Relaxed surfaces of HfTa2 (I4/mmm)

Miller indices refer to the conventional cell with roughly a = 3.4 Å, c = 10.1 Å. A slab's termination, or an adsorbate's site, needn't be the most stable one. Unless it was free, the lattice is the bulk crystal's, which may come from another functional.

A (101) slab (5 Hf and 10 Ta atoms), relaxed in r2SCAN:
15
Lattice="3.3881 0 0 -1.694 5.3612 0 0 0 29.9075" pbc="T T F"
Ta 1.694 1.203 7.796
Hf 1.694 4.299 8.48
Ta 0 2.042 9.609
Ta 1.694 0.037 10.596
Hf 1.694 3.21 11.76
Ta 0 0.905 12.777
Ta 0 4.428 13.928
Hf 1.694 2.15 14.954
Ta 1.694 5.232 15.98
Ta 0 3.394 17.131
Hf 1.694 1.089 18.147
Ta 1.694 4.262 19.311
Ta 0 2.257 20.298
Hf 1.694 0 21.428
Ta 1.694 3.096 22.111

A (103) slab (7 Hf and 14 Ta atoms), relaxed in r2SCAN:
21
Lattice="3.3881 0 0 -1.694 7.1903 0 0 0 29.5895" pbc="T T F"
Ta 0 2.264 7.708
Hf 1.695 4.772 7.693
Ta 1.695 0.122 7.754
Ta 1.695 7.118 9.876
Hf 1.695 2.408 10.027
Ta 0 4.868 10.057
Ta 1.694 4.698 12.276
Hf 1.694 0.007 12.388
Ta 0.001 2.519 12.541
Ta 1.694 2.308 14.712
Hf 0 4.802 14.795
Ta 0 0.106 14.878
Ta -0.001 7.085 17.049
Hf 0 2.407 17.202
Ta 1.694 4.906 17.313
Ta 0 4.736 19.532
Hf -0.001 0.005 19.562
Ta 1.693 2.486 19.713
Ta -0.001 2.292 21.836
Ta 1.694 0.149 21.881
Hf 1.693 4.832 21.897

A (110) slab (7 Hf and 14 Ta atoms), relaxed in r2SCAN:
21
Lattice="4.7914 0 0 -2.3957 5.0865 0 0 0 29.3743" pbc="T T F"
Hf 0 0 7.551
Ta 2.396 1.867 7.632
Ta 0 3.22 7.632
Hf 2.396 0 9.868
Ta 0 1.783 9.893
Ta 2.396 3.303 9.893
Hf 0 0 12.296
Ta 2.396 1.848 12.298
Ta 0 3.239 12.298
Hf 2.396 0 14.687
Ta 0 1.844 14.687
Ta 2.396 3.243 14.687
Hf 0 0 17.078
Ta 2.396 1.848 17.076
Ta 0 3.239 17.076
Hf 2.396 0 19.506
Ta 0 1.783 19.481
Ta 2.396 3.303 19.481
Ta 2.396 1.867 21.742
Ta 0 3.22 21.742
Hf 0 0 21.823

A (001) slab (3 Hf and 6 Ta atoms), relaxed in r2SCAN with the first 3 atoms held:
9
Lattice="3.3881 0 0 0 3.3881 0 0 0 28.4163" pbc="T T F"
Hf 1.694 1.694 12.587
Ta 0 0 14.43
Ta 1.694 1.694 15.83
Hf 0 0 7.646
Ta 1.694 1.694 9.261
Ta 0 0 10.76
Hf 0 0 17.673
Ta 1.694 1.694 19.483
Ta 0 0 20.783

A (307) slab (12 Hf and 24 Ta atoms), relaxed in r2SCAN:
36
Lattice="3.3881 0 0 -1.694 19.3254 0 0 0 25.2224" pbc="T T F"
Hf 1.694 2.882 7.791
Ta 0 5.252 7.764
Ta 0 0.421 8.153
Ta 0 17.66 8.491
Hf 1.694 15.2 8.764
Ta 0 12.79 9.067
Ta 1.694 10.66 9.227
Hf 0 8.146 9.389
Ta 1.694 5.624 9.726
Ta 0 3.384 10.094
Hf 1.694 0.912 10.428
Ta 1.694 17.753 10.632
Ta 0 15.574 11.137
Ta 0 10.638 11.345
Hf 1.694 13.127 11.366
Ta 1.694 8.423 11.792
Hf 0 5.978 12.121
Ta 1.694 3.421 12.341
Ta 0 1.352 12.882
Hf 0 18.12 13.101
Ta 1.694 15.676 13.43
Hf 1.694 10.971 13.857
Ta 0 13.46 13.877
Ta 0 8.524 14.085
Ta 1.694 6.345 14.59
Hf 0 3.861 14.795
Ta 1.694 1.389 15.129
Ta 1.694 18.474 15.496
Hf 0 15.953 15.834
Ta 1.694 13.438 15.996
Ta 0 11.309 16.155
Hf 1.694 8.898 16.459
Ta 0 6.439 16.731
Ta 1.694 4.352 17.07
Hf 0 1.89 17.431
Ta 0 18.847 17.459

A (104) slab (22 Hf and 44 Ta atoms), relaxed in r2SCAN:
66
Lattice="3.3881 0 0 0 33.8912 0 0 0 26.1869" pbc="T T F"
Hf 0 0.227 7.694
Ta 1.694 2.557 8.04
Ta 1.694 19.568 8.13
Ta 0 4.699 8.314
Ta 0 21.668 8.276
Hf 1.694 7.127 8.61
Hf 1.694 24.134 8.604
Ta 0 26.606 9.048
Ta 0 9.603 9.087
Ta 1.694 11.714 9.351
Ta 1.694 28.711 9.353
Hf 0 31.185 9.507
Hf 0 14.17 9.577
Ta 1.694 16.681 9.869
Ta 1.694 33.641 9.894
Ta 0 2.048 10.122
Ta 0 18.963 10.1
Hf 1.694 4.454 10.618
Hf 1.694 21.372 10.588
Ta 0 23.795 10.945
Ta 0 6.877 10.965
Ta 1.694 26.059 11.107
Ta 1.694 9.124 11.175
Hf 0 11.537 11.674
Hf 0 28.465 11.684
Ta 0 16.175 11.95
Ta 1.694 30.903 11.944
Ta 1.694 13.985 11.975
Ta 0 33.092 12.02
Hf 1.694 18.598 12.544
Hf 1.694 1.687 12.589
Ta 0 4.163 13.104
Ta 1.694 6.387 13.101
Ta 0 21.074 13.086
Ta 1.694 23.298 13.083
Hf 0 8.863 13.643
Hf 0 25.774 13.598
Ta 1.694 11.286 14.237
Ta 0 13.477 14.211
Ta 1.694 28.261 14.167
Ta 0 30.449 14.243
Hf 1.694 15.925 14.513
Hf 1.694 32.887 14.503
Ta 0 18.338 15.012
Ta 0 1.403 15.079
Ta 1.694 3.666 15.242
Ta 1.694 20.585 15.221
Hf 0 6.09 15.598
Hf 0 23.007 15.569
Ta 1.694 8.498 16.087
Ta 1.694 25.413 16.065
Ta 0 10.781 16.318
Ta 0 27.711 16.292
Hf 1.694 13.292 16.61
Hf 1.694 30.167 16.68
Ta 0 15.747 16.836
Ta 0 32.642 16.834
Ta 1.694 0.855 17.139
Ta 1.694 17.859 17.1
Hf 0 3.327 17.583
Hf 0 20.334 17.577
Ta 1.694 5.793 17.911
Ta 1.694 22.762 17.872
Ta 0 7.893 18.057
Ta 0 24.904 18.147
Hf 1.694 27.235 18.493

A (217) slab (10 Hf and 20 Ta atoms), relaxed in r2SCAN:
30
Lattice="7.3872 0 0 -0.7769 7.536 0 0 0 24.9254" pbc="T T F"
Ta 5.025 0.333 7.79
Hf 1.263 7.119 7.895
Ta 5.914 5.831 8.412
Ta 3.19 5.081 8.536
Hf 0.458 3.743 8.782
Ta 4.974 2.911 9.111
Ta 2.527 1.747 9.619
Hf 7.092 0.826 9.806
Ta 3.477 7.207 10.183
Ta 0.768 6.171 10.512
Ta 2.6 4.071 11.016
Hf 5.414 5.054 11.036
Ta 0.115 3.056 11.707
Hf 4.664 2.035 11.948
Ta 1.847 0.936 12.204
Ta 5.947 7.484 12.721
Hf 3.13 6.385 12.978
Ta 0.292 5.364 13.219
Hf 2.38 3.365 13.889
Ta 5.194 4.349 13.91
Ta 7.026 2.248 14.414
Ta 4.317 1.212 14.743
Hf 1.479 0.057 15.119
Ta 5.267 6.673 15.307
Ta 2.82 5.509 15.815
Hf -0.051 4.677 16.143
Ta 4.604 3.339 16.389
Ta 1.881 2.588 16.513
Hf 6.531 1.3 17.03
Ta 3.546 0.55 17.135

A (321) slab (11 Hf and 22 Ta atoms), relaxed in r2SCAN:
33
Lattice="5.6225 0 0 0.5185 11.0984 0 0 0 24.9535" pbc="T T F"
Ta 0.673 3.095 7.83
Hf 3.596 4.303 7.927
Ta 0.899 5.653 8.241
Ta 4.183 7.092 8.587
Hf 1.537 8.49 8.801
Ta 4.464 9.718 9.083
Ta 1.708 0.269 9.457
Hf 4.649 1.574 9.579
Ta 1.998 2.988 10.018
Ta 5.199 4.432 10.309
Hf 2.585 5.863 10.64
Ta 5.521 7.22 10.924
Ta 3.153 8.723 11.225
Hf 0.518 10.079 11.483
Ta 2.965 0.332 11.835
Ta 0.648 1.822 12.077
Hf 3.581 3.198 12.477
Ta 0.891 4.574 12.876
Ta 4.197 6.065 13.119
Hf 1.539 7.416 13.47
Ta 4.527 8.772 13.729
Ta 2.159 10.275 14.029
Hf 4.577 0.533 14.314
Ta 1.962 1.964 14.644
Ta 5.163 3.408 14.935
Hf 2.513 4.823 15.375
Ta 5.454 6.128 15.497
Ta 3.216 7.777 15.87
Hf 0.521 9.005 16.153
Ta 3.497 10.403 16.367
Ta 0.64 0.743 16.713
Hf 3.566 2.093 17.027
Ta 0.866 3.301 17.124

A (102) slab (10 Hf and 20 Ta atoms), relaxed in r2SCAN:
30
Lattice="3.3881 0 0 0 12.2232 0 0 0 28.4651" pbc="T T F"
Ta 0 5.631 7.836
Hf 1.694 3.278 8.006
Ta 0 0.852 8.482
Ta 1.694 11.004 8.895
Hf 0 8.55 9.238
Ta 1.694 6.076 9.797
Ta 0 3.89 10.293
Hf 1.694 1.443 10.73
Ta 0 11.202 11.032
Ta 1.694 9.013 11.6
Hf 0 6.626 12.18
Ta 1.694 4.127 12.564
Ta 0 2.03 13.162
Hf 1.694 11.748 13.495
Ta 0 9.263 13.861
Ta 1.694 7.208 14.605
Hf 0 4.723 14.97
Ta 1.694 2.219 15.303
Ta 0 0.122 15.901
Hf 1.694 9.846 16.285
Ta 0 7.458 16.865
Ta 1.694 5.269 17.434
Hf 0 2.805 17.736
Ta 1.694 0.358 18.172
Ta 0 10.395 18.668
Hf 1.694 7.922 19.227
Ta 0 5.467 19.57
Ta 1.694 3.396 19.983
Hf 0 0.97 20.459
Ta 1.694 10.84 20.629

A (105) slab (18 Hf and 36 Ta atoms), relaxed in r2SCAN:
54
Lattice="3.3881 0 0 0 19.7602 0 0 0 30.6984" pbc="T T F"
Hf 0 0.172 7.741
Ta 1.694 2.451 8.31
Ta 0 12.371 8.434
Ta 0 4.547 8.791
Ta 1.694 14.439 8.768
Hf 0 16.889 9.225
Hf 1.694 6.929 9.286
Ta 0 9.364 9.893
Ta 1.694 19.256 9.901
Ta 0 1.741 10.335
Ta 1.694 11.592 10.339
Hf 1.694 4.097 11.063
Hf 0 13.939 11.052
Ta 0 6.485 11.644
Ta 1.694 16.329 11.597
Ta 1.694 8.661 11.934
Ta 0 18.495 11.996
Hf 0 11.01 12.734
Hf 1.694 1.151 12.757
Ta 0 3.573 13.501
Ta 1.694 13.434 13.507
Ta 1.694 5.75 13.776
Ta 0 15.617 13.768
Hf 1.694 18.01 14.442
Hf 0 8.138 14.462
Ta 1.694 10.534 15.149
Ta 0 0.651 15.161
Ta 1.694 2.848 15.538
Ta 0 12.725 15.549
Hf 1.694 15.122 16.237
Hf 0 5.249 16.256
Ta 1.694 7.642 16.931
Ta 0 17.51 16.922
Ta 0 9.826 17.192
Ta 1.694 19.686 17.197
Hf 0 2.349 17.941
Hf 1.694 12.249 17.964
Ta 1.694 4.765 18.702
Ta 0 14.598 18.764
Ta 0 6.93 19.101
Ta 1.694 16.774 19.054
Hf 1.694 9.321 19.646
Hf 0 19.163 19.636
Ta 1.694 1.758 20.364
Ta 0 11.667 20.36
Ta 0 4.003 20.797
Ta 1.694 13.896 20.805
Hf 0 16.33 21.412
Hf 1.694 6.371 21.473
Ta 0 8.821 21.931
Ta 1.694 18.712 21.907
Ta 1.694 10.888 22.264
Ta 0 1.048 22.388
Hf 1.694 3.327 22.958

A (104) slab (11 Hf and 22 Ta atoms), relaxed in r2SCAN with the first 12 atoms held:
33
Lattice="3.3881 0 0 0 16.9456 0 0 0 25.7297" pbc="T T F"
Ta 0 6.87 11.008
Ta 1.694 9.065 11.111
Hf 0 11.526 11.568
Ta 1.694 13.988 12.025
Ta 0 16.183 12.128
Hf 1.694 1.699 12.585
Ta 0 4.16 13.042
Ta 1.694 6.355 13.145
Hf 0 8.817 13.602
Ta 1.694 11.278 14.059
Ta 0 13.473 14.162
Hf 1.694 15.935 14.619
Hf 0 0.156 7.74
Ta 1.694 2.498 8.044
Ta 0 4.646 8.284
Hf 1.694 7.087 8.606
Ta 0 9.573 9.026
Ta 1.694 11.69 9.254
Hf 0 14.219 9.58
Ta 1.694 16.669 9.964
Ta 0 2.029 10.13
Hf 1.694 4.449 10.587
Ta 0 1.411 15.092
Ta 1.694 3.665 15.214
Hf 0 6.078 15.612
Ta 1.694 8.503 16.034
Ta 0 10.792 16.168
Hf 1.694 13.276 16.539
Ta 0 15.773 16.932
Ta 1.694 0.936 17.181
Hf 0 3.386 17.584
Ta 1.694 5.858 17.93
Ta 0 7.955 18.026

A (213) slab (10 Hf and 20 Ta atoms), relaxed in r2SCAN:
30
Lattice="5.6225 0 0 1.0208 7.5068 0 0 0 27.5709" pbc="T T F"
Hf 5.752 4.556 7.678
Ta 1.816 2.132 7.766
Ta 3.751 6.935 7.839
Hf 4.589 1.72 8.826
Ta 2.987 4.321 8.856
Ta 1.493 6.695 9.13
Ta 2.003 1.234 10.251
Ta 0.627 3.683 10.342
Hf 4.624 6.203 10.379
Ta 5.238 0.841 11.696
Hf 3.596 3.332 11.73
Ta 1.906 5.83 11.725
Ta 0.886 2.939 13.006
Hf 2.565 0.406 13.1
Ta 5.246 5.38 13.202
Ta 5.497 0.04 14.369
Hf 2.555 5.015 14.471
Ta 4.234 2.481 14.565
Hf 1.524 2.088 15.841
Ta 4.235 7.097 15.846
Ta 5.505 4.579 15.875
Ta 4.493 1.737 17.229
Hf 1.517 6.724 17.192
Ta 3.117 4.187 17.32
Ta 4.648 6.232 18.441
Ta 2.133 1.1 18.715
Hf 0.531 3.7 18.745
Ta 2.389 5.992 19.732
Ta 3.304 3.288 19.804
Hf 4.99 0.864 19.893
